Relaxed point defects in Ga7Te10 (R32)

Each is one defect in a periodic cell, named by the atoms that it adds and removes. Nearby atoms may have rearranged, and its site needn't be the most stable one. Unless it was free, the lattice is the bulk crystal's, which may come from another functional.

One interstitial Cd atom (CdGa28Te40, charge +2), relaxed in r2SCAN+rVV10:
69
Lattice="-7.1944 -12.461 0 -14.3887 0 0 0 -8.3073 -11.9242" pbc="T T T"
Te -4.425 -15.614 -11.587
Te -10.884 -17.948 -10.923
Ga -12.248 -15.667 -10.877
Te -17.309 -19.166 -10.833
Ga -14.664 -19.082 -10.806
Te -15.122 -12.918 -10.829
Ga -14.406 -8.453 -10.81
Ga -16.331 -15.27 -10.694
Ga -8.547 -16.766 -10.629
Ga -2.933 -11.476 -10.503
Ga -10.226 -9.354 -10.504
Te -21.072 -18.459 -9.784
Te -12.632 -10.119 -9.716
Te -2.379 -9.027 -9.68
Te -8.616 -14.565 -9.217
Cd -5.751 -15.034 -8.972
Te -8.432 -10.386 -8.986
Te -4.691 -12.319 -8.752
Te -12.598 -14.92 -8.326
Te -6.553 -6.602 -8.299
Te -16.661 -15.959 -8.15
Ga -10.216 -15.687 -7.473
Ga -8.405 -8.31 -7.485
Ga -17.207 -13.492 -7.353
Ga -14.239 -16.693 -7.174
Ga -12.157 -9.36 -7.198
Te -10.769 -7.107 -7.173
Ga -14.651 -5.984 -7.249
Te -15.019 -12.052 -7.07
Ga -16.319 -9.733 -7.127
Te -2.9 -5.851 -7.123
Te -20.326 -16.465 -6.353
Te -7.166 -12.434 -5.977
Te -11.44 -11.549 -6.015
Te -4.205 -9.273 -5.982
Te -14.337 -8.306 -6.039
Te -10.069 -14.982 -4.922
Ga -7.428 -14.818 -4.886
Ga -9.185 -11.071 -4.852
Te -7.931 -8.74 -4.89
Te -17.942 -13.71 -4.826
Ga -4.953 -11.454 -4.812
Ga -7.126 -4.232 -4.705
Ga -10.162 -7.314 -4.576
Ga -15.551 -12.528 -4.484
Ga -2.996 -5.176 -4.531
Te -9.566 -4.849 -3.789
Te -13.73 -14.283 -3.689
Te -5.367 -5.992 -3.658
Te -11.962 -8.373 -3.081
Te -15.553 -6.202 -3.058
Te -15.582 -10.452 -2.993
Te -13.758 -2.471 -2.373
Te -9.578 -11.891 -2.34
Te -5.414 -10.736 -2.296
Ga -10.192 -9.436 -1.575
Ga -17.39 -11.499 -1.499
Ga -15.619 -4.165 -1.505
Ga -7.171 -12.517 -1.351
Ga -9.225 -5.627 -1.266
Te -7.966 -7.97 -1.24
Ga -7.458 -1.774 -1.192
Te -10.099 -1.688 -1.16
Ga -5.074 -5.187 -1.14
Te -3.615 -2.983 -1.136
Te -11.507 -5.179 -0.132
Te -7.278 -4.205 -0.078
Te -14.481 -8.362 -0.032
Te -5.936 -0.06 -0.017

One interstitial Cd atom (CdGa28Te40), relaxed in r2SCAN+rVV10:
69
Lattice="-7.1944 -12.461 0 -14.3887 0 0 0 -8.3073 -11.9242" pbc="T T T"
Te -14.383 -16.641 -11.893
Te -5.897 -8.343 -11.9
Te -17.286 -19.138 -10.824
Ga -14.624 -19.053 -10.753
Te -10.781 -17.88 -10.819
Ga -12.184 -15.624 -10.771
Ga -16.348 -15.227 -10.778
Te -15.108 -12.882 -10.801
Ga -14.354 -8.312 -10.675
Ga -8.43 -16.694 -10.481
Ga -2.943 -11.418 -10.482
Ga -10.208 -9.324 -10.461
Te -20.893 -18.346 -9.671
Te -12.61 -10.083 -9.677
Te -2.335 -8.973 -9.685
Cd -5.418 -15.484 -9.03
Te -4.727 -12.507 -8.961
Te -8.334 -14.625 -8.939
Te -8.428 -10.365 -8.935
Te -16.882 -16.019 -8.261
Te -12.619 -14.893 -8.25
Te -6.563 -6.55 -8.224
Ga -10.209 -15.616 -7.423
Ga -17.289 -13.524 -7.433
Ga -8.397 -8.285 -7.438
Ga -14.395 -16.594 -7.246
Ga -16.331 -9.747 -7.16
Te -15.073 -12.095 -7.103
Ga -12.174 -9.353 -7.14
Te -10.772 -7.098 -7.103
Ga -14.615 -5.923 -7.139
Te -2.871 -5.816 -7.082
Te -4.244 -9.324 -6.055
Te -14.378 -8.336 -6.015
Te -7.192 -12.49 -5.926
Te -11.455 -11.529 -5.932
Te -13.102 -4.233 -5.851
Te -17.958 -13.724 -4.865
Te -10.071 -14.983 -4.825
Ga -7.431 -14.881 -4.779
Ga -4.976 -11.476 -4.826
Ga -9.173 -11.083 -4.794
Te -7.92 -8.745 -4.847
Ga -7.158 -4.166 -4.783
Ga -15.59 -12.517 -4.506
Ga -10.138 -7.293 -4.511
Ga -3.009 -5.174 -4.499
Te -13.757 -14.248 -3.686
Te -5.427 -5.923 -3.732
Te -9.537 -4.839 -3.719
Te -15.589 -10.441 -3
Te -11.926 -8.328 -2.992
Te -15.606 -6.21 -2.975
Te -9.545 -11.831 -2.252
Te -5.393 -10.748 -2.298
Te -13.739 -2.401 -2.261
Ga -17.373 -11.493 -1.486
Ga -10.131 -9.368 -1.481
Ga -15.589 -4.132 -1.469
Ga -7.146 -12.464 -1.222
Ga -9.143 -5.593 -1.189
Ga -4.977 -5.168 -1.215
Ga -7.397 -1.776 -1.153
Te -7.898 -7.937 -1.132
Te -3.574 -2.931 -1.147
Te -10.046 -1.678 -1.116
Te -18.588 -7.395 -0.123
Te -7.167 -4.199 -0.05
Te -11.4 -5.144 -0.012

One interstitial Cd atom (CdGa28Te40, charge +1, atomic moments summing to 0.6 μB), relaxed in r2SCAN+rVV10:
69
Lattice="-7.1944 -12.461 0 -14.3887 0 0 0 -8.3073 -11.9242" pbc="T T T"
Te -4.408 -15.584 -11.589
Te -10.876 -17.94 -10.905
Te -17.315 -19.169 -10.823
Ga -14.668 -19.081 -10.805
Ga -12.247 -15.665 -10.846
Te -15.111 -12.91 -10.8
Ga -14.415 -8.459 -10.81
Ga -16.32 -15.253 -10.673
Ga -8.529 -16.767 -10.638
Ga -2.969 -11.494 -10.548
Ga -10.226 -9.358 -10.507
Te -21.047 -18.47 -9.807
Te -12.637 -10.127 -9.722
Te -2.392 -9.033 -9.693
Te -8.606 -14.571 -9.242
Cd -5.748 -15.017 -8.975
Te -8.438 -10.395 -8.987
Te -4.682 -12.327 -8.721
Te -12.614 -14.908 -8.309
Te -6.559 -6.603 -8.295
Te -16.677 -15.976 -8.142
Ga -8.409 -8.322 -7.479
Ga -10.202 -15.649 -7.434
Ga -17.207 -13.504 -7.325
Ga -14.666 -5.982 -7.283
Ga -14.247 -16.691 -7.174
Ga -16.318 -9.74 -7.152
Ga -12.163 -9.363 -7.203
Te -10.772 -7.11 -7.179
Te -2.904 -5.843 -7.168
Te -15.017 -12.059 -7.094
Te -20.347 -16.466 -6.359
Te -14.345 -8.304 -6.059
Te -7.169 -12.438 -5.982
Te -11.438 -11.549 -6.014
Te -4.183 -9.277 -5.963
Ga -7.45 -14.822 -4.88
Te -7.93 -8.735 -4.88
Te -10.09 -14.987 -4.838
Te -17.935 -13.719 -4.785
Ga -4.95 -11.468 -4.811
Ga -9.182 -11.073 -4.846
Ga -7.12 -4.237 -4.707
Ga -10.163 -7.313 -4.576
Ga -3 -5.185 -4.557
Ga -15.539 -12.519 -4.496
Te -9.561 -4.849 -3.785
Te -13.719 -14.287 -3.693
Te -5.368 -6.001 -3.664
Te -11.964 -8.374 -3.083
Te -15.562 -6.197 -3.064
Te -15.579 -10.452 -2.982
Te -13.745 -2.47 -2.382
Te -9.58 -11.893 -2.334
Te -5.422 -10.738 -2.295
Ga -10.197 -9.434 -1.566
Ga -17.392 -11.495 -1.497
Ga -15.614 -4.163 -1.495
Ga -7.172 -12.527 -1.349
Te -7.966 -7.976 -1.263
Ga -9.213 -5.623 -1.255
Ga -5.064 -5.158 -1.154
Te -3.604 -2.957 -1.218
Ga -7.456 -1.778 -1.2
Te -10.1 -1.685 -1.167
Te -11.512 -5.191 -0.137
Te -7.268 -4.193 -0.063
Te -14.476 -8.356 -0.016
Te -5.937 -0.064 -0.013
